Relaxed structures from a DFT study of Ta on Co's site at the basal ⟨a⟩ edge dislocation in Co (P63/mmc)

They can include metastable forms and reference structures, such as a clean host or a free molecule. Learned potentials proposed many of the starting structures, and made any amorphous part.

The defect in the dipole's cell (Co743Ta, net moment 1229.9 μB), relaxed in RPBE with the first 502 atoms held:
744
Lattice="39.1538 0 0 0.0682 24.4975 2.1788 0 0 8.7151" pbc="T T T"
Co 9.427 5.296 0.511
Co 12.111 5.293 0.528
Co 6.728 5.303 0.561
Co 14.832 5.261 0.603
Co 19.924 0.987 0.742
Co 17.309 1.12 0.718
Co 14.694 1.227 0.691
Co 6.795 1.272 0.68
Co 9.428 1.291 0.673
Co 12.07 1.279 0.676
Co 25.227 4.828 0.71
Co 22.678 4.904 0.705
Co 20.113 5.01 0.694
Co 17.511 5.135 0.667
Co 25.126 0.775 0.777
Co 22.529 0.862 0.76
Co 5.88 9.446 0.857
Co 10.704 9.447 0.927
Co 8.297 9.457 0.914
Co 13.114 9.45 0.887
Co 8.098 3.301 1.234
Co 10.758 3.294 1.22
Co 16.056 3.208 1.316
Co 13.414 3.287 1.257
Co 24.245 15.09 1.342
Co 23.881 2.838 1.432
Co 21.295 2.939 1.408
Co 18.688 3.068 1.37
Co 24.046 6.899 1.417
Co 21.556 6.989 1.432
Co 24.162 10.996 1.392
Co 21.711 11.099 1.433
Co 21.816 15.221 1.413
Co 19.091 7.109 1.463
Co 16.668 7.256 1.538
Co 19.27 11.233 1.478
Co 16.831 11.371 1.524
Co 19.377 15.364 1.459
Co 2.073 15.455 1.482
Co 4.541 15.55 1.504
Co 16.923 15.485 1.489
Co 7.018 15.61 1.521
Co 9.498 15.634 1.53
Co 11.977 15.621 1.527
Co 14.454 15.571 1.511
Co 7.053 11.51 1.598
Co 9.497 11.519 1.625
Co 11.937 11.513 1.614
Co 14.385 11.471 1.573
Co 7.105 7.394 1.748
Co 14.284 7.38 1.679
Co 9.499 7.357 1.81
Co 11.901 7.366 1.789
Co 29.078 17.145 2.542
Co 26.68 17.123 2.584
Co 31.478 17.118 2.581
Co 8.084 5.301 2.708
Co 10.768 5.293 2.689
Co 13.466 5.29 2.739
Co 26.629 12.991 2.748
Co 24.3 17.139 2.715
Co 33.857 17.119 2.71
Co 16.184 5.202 2.819
Co 24.104 8.946 2.848
Co 24.179 13.047 2.793
Co 21.736 13.16 2.842
Co 21.909 17.282 2.842
Co 36.248 17.255 2.838
Co 23.828 0.813 2.948
Co 21.228 0.921 2.93
Co 18.617 1.054 2.909
Co 5.487 1.244 2.867
Co 16.001 1.18 2.883
Co 8.109 1.286 2.854
Co 10.75 1.288 2.852
Co 13.384 1.26 2.861
Co 23.953 4.862 2.887
Co 21.398 4.954 2.88
Co 18.818 5.07 2.862
Co 21.639 9.041 2.872
Co 19.189 9.169 2.905
Co 19.297 13.301 2.887
Co 16.854 13.429 2.932
Co 19.474 17.422 2.902
Co 38.682 17.392 2.898
Co 2 17.507 2.923
Co 17 17.535 2.927
Co 4.494 17.596 2.936
Co 14.507 17.618 2.94
Co 6.996 17.656 2.944
Co 9.501 17.681 2.947
Co 12.005 17.668 2.946
Co 1.774 21.559 2.94
Co 17.234 21.588 2.938
Co 4.356 21.657 2.92
Co 6.929 21.723 2.91
Co 12.077 21.736 2.91
Co 14.652 21.68 2.919
Co 9.502 21.751 2.907
Co 26.424 0.747 2.964
Co 16.754 9.315 2.956
Co 14.325 9.43 3.032
Co 4.591 13.5 2.958
Co 14.402 13.522 2.971
Co 7.047 13.562 2.987
Co 9.499 13.581 2.998
Co 11.949 13.57 2.994
Co 22.46 21.324 3.022
Co 35.703 21.3 3.024
Co 38.328 21.434 2.974
Co 19.834 21.465 2.972
Co 9.501 9.449 3.107
Co 7.091 9.462 3.068
Co 11.908 9.45 3.091
Co 25.101 21.222 3.082
Co 27.752 21.205 3.129
Co 30.413 21.201 3.13
Co 33.064 21.208 3.083
Co 6.774 3.299 3.437
Co 9.428 3.297 3.399
Co 12.088 3.293 3.412
Co 27.871 15.05 3.433
Co 17.375 3.14 3.523
Co 14.736 3.26 3.465
Co 25.459 15.054 3.483
Co 25.169 2.801 3.617
Co 22.59 2.884 3.6
Co 19.995 3.001 3.57
Co 22.799 6.94 3.602
Co 20.319 7.046 3.622
Co 22.936 11.042 3.591
Co 25.389 10.961 3.555
Co 20.49 11.164 3.634
Co 23.031 15.149 3.56
Co 20.598 15.294 3.617
Co 3.142 19.59 3.646
Co 15.861 19.616 3.647
Co 5.689 19.667 3.643
Co 8.231 19.712 3.642
Co 10.772 19.718 3.642
Co 13.314 19.685 3.644
Co 21.213 23.411 3.63
Co 18.601 23.545 3.607
Co 3.012 23.633 3.595
Co 5.606 23.722 3.579
Co 13.402 23.739 3.573
Co 15.998 23.662 3.589
Co 8.2 23.768 3.565
Co 10.802 23.773 3.561
Co 17.873 7.18 3.671
Co 18.051 11.304 3.68
Co 15.61 11.429 3.727
Co 18.152 15.428 3.654
Co 3.305 15.506 3.672
Co 15.69 15.533 3.68
Co 5.779 15.585 3.692
Co 8.258 15.627 3.706
Co 10.738 15.632 3.709
Co 13.216 15.601 3.699
Co 34.491 19.244 3.732
Co 23.664 19.266 3.73
Co 21.01 19.397 3.677
Co 37.147 19.369 3.677
Co 0.583 19.487 3.654
Co 18.421 19.517 3.656
Co 26.449 23.228 3.676
Co 29.087 23.209 3.681
Co 23.829 23.294 3.657
Co 15.473 7.331 3.782
Co 5.828 11.487 3.755
Co 8.277 11.519 3.794
Co 10.717 11.517 3.803
Co 13.16 11.499 3.775
Co 26.388 19.205 3.81
Co 29.078 19.205 3.846
Co 31.767 19.197 3.812
Co 13.095 7.382 3.925
Co 8.299 7.373 3.97
Co 10.701 7.354 3.988
Co 27.876 17.14 4.731
Co 30.28 17.137 4.73
Co 25.489 17.111 4.819
Co 32.668 17.101 4.815
Co 6.728 5.302 4.919
Co 9.427 5.296 4.868
Co 12.111 5.294 4.886
Co 25.404 13.011 4.948
Co 14.694 1.227 5.049
Co 6.795 1.272 5.037
Co 9.428 1.291 5.031
Co 12.07 1.279 5.034
Co 17.511 5.135 5.024
Co 14.831 5.261 4.96
Co 25.342 8.911 5.017
Co 22.87 8.989 5.038
Co 22.956 13.097 4.997
Co 20.517 13.23 5.044
Co 23.109 17.205 4.966
Co 35.048 17.182 4.961
Co 25.126 0.775 5.135
Co 22.529 0.862 5.118
Co 19.924 0.987 5.099
Co 17.309 1.12 5.075
Co 25.227 4.828 5.067
Co 22.678 4.904 5.063
Co 20.113 5.01 5.052
Co 20.412 9.102 5.065
Co 17.97 9.241 5.106
Co 18.077 13.368 5.088
Co 15.628 13.481 5.131
Co 37.459 17.326 5.054
Co 20.697 17.355 5.057
Co 0.76 17.452 5.092
Co 18.241 17.482 5.096
Co 3.245 17.555 5.109
Co 5.744 17.63 5.119
Co 13.257 17.647 5.123
Co 15.755 17.58 5.113
Co 8.248 17.673 5.125
Co 10.753 17.679 5.126
Co 0.477 21.499 5.134
Co 18.531 21.53 5.132
Co 3.067 21.612 5.108
Co 15.941 21.639 5.106
Co 5.642 21.695 5.093
Co 8.215 21.742 5.087
Co 10.789 21.749 5.087
Co 13.364 21.713 5.092
Co 5.88 9.446 5.214
Co 15.539 9.382 5.171
Co 13.114 9.45 5.245
Co 5.819 13.536 5.153
Co 8.274 13.576 5.174
Co 10.724 13.579 5.176
Co 13.175 13.552 5.164
Co 34.384 21.243 5.232
Co 23.78 21.263 5.231
Co 21.144 21.395 5.174
Co 37.018 21.367 5.176
Co 10.704 9.447 5.285
Co 8.297 9.457 5.272
Co 26.425 21.207 5.288
Co 29.083 21.204 5.315
Co 31.741 21.198 5.289
Co 8.099 3.301 5.591
Co 10.759 3.294 5.577
Co 13.414 3.287 5.615
Co 26.667 15.046 5.632
Co 29.075 15.052 5.604
Co 18.688 3.068 5.727
Co 16.056 3.208 5.674
Co 24.162 10.996 5.749
Co 24.245 15.089 5.7
Co 6.902 23.75 5.75
Co 9.5 23.775 5.739
Co 12.103 23.761 5.744
Co 23.881 2.838 5.789
Co 21.295 2.939 5.766
Co 24.046 6.899 5.774
Co 21.556 6.989 5.789
Co 19.091 7.109 5.82
Co 21.711 11.099 5.791
Co 19.27 11.233 5.835
Co 21.816 15.221 5.771
Co 19.377 15.364 5.816
Co 2.073 15.455 5.839
Co 16.923 15.485 5.847
Co 38.447 19.429 5.842
Co 1.865 19.542 5.828
Co 19.71 19.459 5.843
Co 4.416 19.633 5.823
Co 17.138 19.57 5.829
Co 6.96 19.694 5.821
Co 9.501 19.72 5.82
Co 12.043 19.706 5.822
Co 14.587 19.655 5.824
Co 22.522 23.348 5.822
Co 25.137 23.254 5.847
Co 19.906 23.478 5.797
Co 17.298 23.608 5.777
Co 4.309 23.683 5.766
Co 14.7 23.706 5.76
Co 16.668 7.256 5.895
Co 16.831 11.371 5.882
Co 14.385 11.471 5.93
Co 4.541 15.55 5.861
Co 7.018 15.61 5.879
Co 9.498 15.634 5.888
Co 11.977 15.621 5.884
Co 14.454 15.571 5.869
Co 22.325 19.331 5.877
Co 35.831 19.305 5.878
Co 27.766 23.214 5.859
Co 14.284 7.38 6.036
Co 7.053 11.51 5.956
Co 9.497 11.519 5.982
Co 11.937 11.513 5.972
Co 25.026 19.218 5.951
Co 27.737 19.205 6.015
Co 30.42 19.202 6.016
Co 33.129 19.204 5.953
Co 7.105 7.393 6.106
Co 11.901 7.366 6.147
Co 9.498 7.357 6.167
Co 26.68 17.123 6.941
Co 29.078 17.146 6.9
Co 31.477 17.117 6.939
Co 10.768 5.293 7.047
Co 8.084 5.301 7.065
Co 13.467 5.29 7.097
Co 26.629 12.991 7.106
Co 24.3 17.137 7.073
Co 33.857 17.12 7.067
Co 5.487 1.244 7.225
Co 16.001 1.18 7.24
Co 8.109 1.286 7.211
Co 10.75 1.288 7.21
Co 13.385 1.26 7.218
Co 23.953 4.862 7.244
Co 21.398 4.954 7.237
Co 18.818 5.07 7.22
Co 16.184 5.202 7.176
Co 24.104 8.946 7.205
Co 21.639 9.041 7.229
Co 24.179 13.047 7.151
Co 21.736 13.16 7.199
Co 19.297 13.3 7.245
Co 21.909 17.282 7.2
Co 36.248 17.255 7.195
Co 26.424 0.747 7.322
Co 23.828 0.813 7.305
Co 21.228 0.921 7.288
Co 18.617 1.054 7.266
Co 19.189 9.169 7.262
Co 16.754 9.314 7.314
Co 16.854 13.429 7.289
Co 4.591 13.5 7.315
Co 14.402 13.522 7.328
Co 7.047 13.562 7.345
Co 19.474 17.422 7.259
Co 38.682 17.392 7.256
Co 2 17.507 7.28
Co 17.001 17.535 7.285
Co 4.494 17.596 7.293
Co 14.507 17.618 7.297
Co 6.996 17.656 7.302
Co 9.501 17.681 7.305
Co 12.005 17.668 7.304
Co 38.328 21.434 7.332
Co 19.834 21.465 7.33
Co 1.774 21.558 7.298
Co 17.234 21.588 7.296
Co 4.356 21.658 7.278
Co 6.929 21.723 7.268
Co 12.077 21.736 7.267
Co 14.652 21.68 7.276
Co 9.502 21.751 7.265
Co 14.325 9.43 7.389
Co 7.091 9.461 7.426
Co 11.908 9.45 7.449
Co 9.499 13.581 7.356
Co 11.949 13.57 7.351
Co 25.101 21.222 7.439
Co 33.064 21.208 7.441
Co 22.461 21.324 7.38
Co 35.703 21.3 7.382
Co 9.501 9.449 7.464
Co 27.753 21.205 7.486
Co 30.413 21.201 7.487
Co 6.773 3.299 7.794
Co 9.428 3.296 7.756
Co 12.088 3.293 7.769
Co 14.736 3.26 7.823
Co 25.459 15.055 7.841
Co 27.871 15.051 7.79
Co 19.995 3.001 7.927
Co 17.375 3.14 7.881
Co 22.936 11.042 7.948
Co 25.389 10.961 7.912
Co 23.031 15.149 7.917
Co 5.605 23.722 7.937
Co 13.402 23.739 7.93
Co 15.998 23.662 7.947
Co 8.2 23.768 7.922
Co 10.802 23.773 7.919
Co 25.169 2.801 7.975
Co 22.59 2.884 7.958
Co 22.799 6.94 7.959
Co 20.319 7.046 7.98
Co 17.873 7.18 8.028
Co 20.49 11.164 7.992
Co 18.051 11.304 8.037
Co 20.598 15.294 7.975
Co 18.152 15.428 8.011
Co 3.305 15.506 8.03
Co 15.69 15.532 8.037
Co 5.779 15.585 8.049
Co 21.01 19.397 8.035
Co 37.147 19.368 8.035
Co 0.583 19.487 8.012
Co 18.421 19.517 8.013
Co 3.142 19.59 8.003
Co 15.861 19.616 8.005
Co 5.689 19.667 8
Co 8.231 19.712 7.999
Co 10.772 19.718 8
Co 13.314 19.685 8.001
Co 26.449 23.228 8.033
Co 29.087 23.209 8.039
Co 23.829 23.294 8.014
Co 21.214 23.411 7.987
Co 18.601 23.545 7.965
Co 3.012 23.633 7.953
Co 15.473 7.33 8.139
Co 15.61 11.429 8.085
Co 5.828 11.487 8.112
Co 13.16 11.5 8.132
Co 8.258 15.627 8.063
Co 10.738 15.632 8.067
Co 13.216 15.601 8.056
Co 34.491 19.245 8.09
Co 23.664 19.265 8.088
Co 8.276 11.519 8.152
Co 10.717 11.517 8.16
Co 26.389 19.205 8.168
Co 29.079 19.205 8.204
Co 31.768 19.196 8.169
Co 8.298 7.372 8.327
Co 10.701 7.354 8.346
Co 13.095 7.382 8.282
Co 27.876 17.14 9.089
Co 30.281 17.137 9.088
Co 25.489 17.112 9.176
Co 32.668 17.101 9.172
Co 25.404 13.012 9.306
Co 23.109 17.205 9.323
Co 35.048 17.182 9.318
Co 25.342 8.911 9.374
Co 22.87 8.989 9.395
Co 20.412 9.102 9.423
Co 22.956 13.097 9.354
Co 20.517 13.23 9.401
Co 18.077 13.368 9.446
Co 37.459 17.326 9.411
Co 20.697 17.355 9.415
Co 0.76 17.452 9.449
Co 5.642 21.695 9.45
Co 8.215 21.742 9.444
Co 10.789 21.749 9.444
Co 13.364 21.713 9.449
Co 17.97 9.241 9.464
Co 15.539 9.382 9.529
Co 5.819 13.536 9.511
Co 15.628 13.481 9.489
Co 8.274 13.576 9.531
Co 10.724 13.579 9.534
Co 13.175 13.551 9.521
Co 18.241 17.482 9.453
Co 3.245 17.555 9.466
Co 5.744 17.63 9.477
Co 13.257 17.647 9.48
Co 15.755 17.58 9.471
Co 8.248 17.673 9.482
Co 10.753 17.679 9.484
Co 21.144 21.395 9.532
Co 37.018 21.367 9.533
Co 0.477 21.499 9.492
Co 18.531 21.53 9.49
Co 3.066 21.612 9.465
Co 15.941 21.639 9.463
Co 26.425 21.207 9.645
Co 31.741 21.198 9.647
Co 34.384 21.243 9.589
Co 23.78 21.263 9.588
Co 29.083 21.204 9.672
Co 26.667 15.047 9.99
Co 29.075 15.052 9.961
Co 17.298 23.608 10.134
Co 4.309 23.683 10.124
Co 6.902 23.75 10.108
Co 14.7 23.706 10.117
Co 9.5 23.776 10.097
Co 12.103 23.761 10.102
Co 22.325 19.33 10.234
Co 35.831 19.305 10.236
Co 38.447 19.429 10.2
Co 1.865 19.542 10.185
Co 19.71 19.459 10.2
Co 4.416 19.632 10.18
Co 17.138 19.57 10.187
Co 6.96 19.694 10.178
Co 9.501 19.72 10.178
Co 12.043 19.706 10.179
Co 14.587 19.655 10.181
Co 27.766 23.214 10.216
Co 22.522 23.348 10.18
Co 25.137 23.254 10.204
Co 19.906 23.478 10.154
Co 25.026 19.219 10.308
Co 33.129 19.204 10.31
Co 27.738 19.205 10.373
Co 30.42 19.201 10.373
Co 4.013 5.225 0.643
Co 38.118 0.948 0.75
Co 1.569 1.085 0.726
Co 4.182 1.201 0.701
Co 27.767 4.785 0.711
Co 30.308 4.779 0.712
Co 32.867 4.832 0.708
Co 37.935 4.995 0.702
Co 1.38 5.098 0.687
Co 27.723 0.73 0.792
Co 30.326 0.726 0.793
Co 32.92 0.753 0.783
Co 35.515 0.839 0.768
Co 35.398 4.829 0.765
Co 2.818 3.165 1.347
Co 5.453 3.277 1.288
Co 29.028 2.747 1.448
Co 26.455 2.773 1.444
Co 31.601 2.768 1.447
Co 34.165 2.805 1.448
Co 36.768 2.896 1.431
Co 0.199 3.035 1.393
Co 26.542 6.841 1.409
Co 29.039 6.818 1.407
Co 31.536 6.833 1.412
Co 39.053 7.076 1.447
Co 26.614 10.937 1.364
Co 29.063 10.919 1.356
Co 31.514 10.925 1.363
Co 33.962 10.998 1.397
Co 36.435 11.091 1.434
Co 36.335 15.197 1.409
Co 34.026 6.885 1.481
Co 36.587 6.969 1.488
Co 2.338 7.208 1.495
Co 38.876 11.195 1.465
Co 2.162 11.333 1.507
Co 38.775 15.335 1.453
Co 4.732 7.352 1.604
Co 4.603 11.449 1.552
Co 29.07 12.982 2.728
Co 31.511 12.985 2.745
Co 2.689 5.162 2.848
Co 5.366 5.279 2.782
Co 26.578 8.887 2.829
Co 29.056 8.866 2.822
Co 31.536 8.883 2.826
Co 33.963 13.035 2.796
Co 36.407 13.139 2.842
Co 36.814 0.891 2.941
Co 0.267 1.018 2.915
Co 2.877 1.146 2.892
Co 26.496 4.801 2.889
Co 29.035 4.778 2.89
Co 31.577 4.792 2.888
Co 34.118 4.843 2.915
Co 36.677 4.927 2.912
Co 0.087 5.038 2.873
Co 34.014 8.939 2.868
Co 36.493 9.025 2.888
Co 38.949 9.137 2.889
Co 2.237 9.27 2.931
Co 38.849 13.268 2.878
Co 2.139 13.397 2.918
Co 29.023 0.722 2.973
Co 31.623 0.737 2.966
Co 34.22 0.792 2.957
Co 4.667 9.403 2.995
Co 30.277 15.048 3.431
Co 4.135 3.23 3.497
Co 27.839 10.924 3.537
Co 30.288 10.922 3.536
Co 32.689 15.045 3.48
Co 30.314 2.749 3.627
Co 27.741 2.755 3.625
Co 32.884 2.781 3.625
Co 35.465 2.865 3.613
Co 38.057 2.963 3.591
Co 1.506 3.097 3.551
Co 27.79 6.824 3.586
Co 30.288 6.821 3.586
Co 25.292 6.865 3.591
Co 32.783 6.855 3.6
Co 35.309 6.922 3.613
Co 37.821 7.02 3.618
Co 1.123 7.139 3.643
Co 32.739 10.958 3.554
Co 35.201 11.023 3.588
Co 37.655 11.142 3.626
Co 35.119 15.131 3.555
Co 37.554 15.266 3.612
Co 0.845 15.396 3.647
Co 36.955 23.38 3.637
Co 0.413 23.508 3.614
Co 3.54 7.281 3.717
Co 0.942 11.267 3.664
Co 3.381 11.396 3.707
Co 31.724 23.215 3.679
Co 34.343 23.273 3.663
Co 5.92 7.396 3.859
Co 27.849 12.984 4.912
Co 30.288 12.981 4.91
Co 32.733 13.007 4.947
Co 1.385 5.098 5.043
Co 4.016 5.225 4.999
Co 27.816 8.873 5.002
Co 30.292 8.871 5.002
Co 32.765 8.908 5.016
Co 35.186 13.086 4.995
Co 37.631 13.206 5.039
Co 27.722 0.729 5.149
Co 30.323 0.724 5.149
Co 32.918 0.754 5.14
Co 35.516 0.832 5.126
Co 38.121 0.95 5.107
Co 1.572 1.083 5.082
Co 4.183 1.201 5.058
Co 27.764 4.784 5.068
Co 30.302 4.778 5.069
Co 32.835 4.81 5.07
Co 35.395 4.898 5.102
Co 37.968 4.979 5.062
Co 35.254 8.96 5.062
Co 37.73 9.081 5.058
Co 1.021 9.203 5.088
Co 3.454 9.341 5.138
Co 0.917 13.334 5.077
Co 3.365 13.453 5.117
Co 5.454 3.277 5.646
Co 31.481 15.043 5.63
Co 2.819 3.164 5.704
Co 34.017 6.885 5.731
Co 36.597 6.97 5.742
Co 26.614 10.938 5.722
Co 29.063 10.921 5.713
Co 31.513 10.935 5.723
Co 33.971 10.999 5.739
Co 33.903 15.075 5.696
Co 29.027 2.745 5.805
Co 26.455 2.772 5.801
Co 31.601 2.76 5.807
Co 34.175 2.802 5.787
Co 36.759 2.896 5.771
Co 0.201 3.028 5.754
Co 26.54 6.84 5.767
Co 29.036 6.818 5.763
Co 31.529 6.833 5.766
Co 39.059 7.077 5.805
Co 2.34 7.208 5.849
Co 36.427 11.092 5.777
Co 38.875 11.203 5.825
Co 36.336 15.197 5.766
Co 38.775 15.335 5.81
Co 35.649 23.319 5.828
Co 38.262 23.444 5.803
Co 1.714 23.573 5.783
Co 2.162 11.334 5.864
Co 4.604 11.449 5.909
Co 30.407 23.208 5.859
Co 33.035 23.237 5.85
Co 4.733 7.352 5.962
Co 5.366 5.28 7.14
Co 29.069 12.983 7.086
Co 31.509 12.989 7.103
Co 33.961 13.035 7.15
Co 2.878 1.145 7.249
Co 26.494 4.801 7.247
Co 29.03 4.776 7.248
Co 34.079 4.782 7.233
Co 36.718 4.876 7.231
Co 0.101 5.036 7.236
Co 2.693 5.161 7.205
Co 26.577 8.888 7.187
Co 29.05 8.867 7.179
Co 31.522 8.886 7.188
Co 33.981 8.993 7.187
Co 36.519 9.079 7.212
Co 36.408 13.137 7.197
Co 38.85 13.271 7.237
Co 29.022 0.721 7.33
Co 31.621 0.732 7.323
Co 34.217 0.793 7.311
Co 36.816 0.892 7.295
Co 0.27 1.014 7.272
Co 31.561 4.787 7.25
Co 38.961 9.14 7.253
Co 2.243 9.272 7.289
Co 2.14 13.398 7.276
Co 4.669 9.405 7.354
Co 30.277 15.049 7.79
Co 32.69 15.045 7.838
Co 1.51 3.094 7.909
Co 4.136 3.229 7.855
Co 27.784 6.824 7.944
Co 30.275 6.82 7.943
Co 25.291 6.865 7.949
Co 32.733 6.853 7.947
Co 27.838 10.925 7.895
Co 30.284 10.925 7.894
Co 32.732 10.968 7.916
Co 35.198 11.021 7.947
Co 35.12 15.129 7.913
Co 30.31 2.746 7.986
Co 27.74 2.754 7.983
Co 32.876 2.769 7.99
Co 35.465 2.867 7.971
Co 38.066 2.952 7.955
Ta 35.303 6.915 7.966
Co 37.868 7.02 7.971
Co 1.138 7.14 8
Co 37.658 11.15 7.989
Co 0.945 11.269 8.022
Co 37.554 15.266 7.969
Co 0.846 15.397 8.005
Co 31.723 23.214 8.036
Co 34.342 23.272 8.02
Co 36.957 23.38 7.994
Co 0.413 23.507 7.971
Co 3.546 7.28 8.076
Co 3.383 11.397 8.065
Co 5.922 7.397 8.218
Co 27.85 12.984 9.27
Co 30.29 12.98 9.27
Co 32.736 13.007 9.306
Co 27.818 8.872 9.361
Co 30.298 8.87 9.36
Co 32.794 8.887 9.368
Co 35.255 9.033 9.441
Co 37.707 9.058 9.411
Co 1.016 9.202 9.446
Co 35.187 13.08 9.354
Co 37.629 13.207 9.398
Co 0.916 13.333 9.436
Co 3.452 9.34 9.496
Co 3.364 13.453 9.475
Co 31.481 15.043 9.987
Co 33.904 15.074 10.054
Co 1.714 23.572 10.141
Co 30.407 23.207 10.218
Co 33.035 23.237 10.208
Co 35.649 23.321 10.186
Co 38.262 23.444 10.161
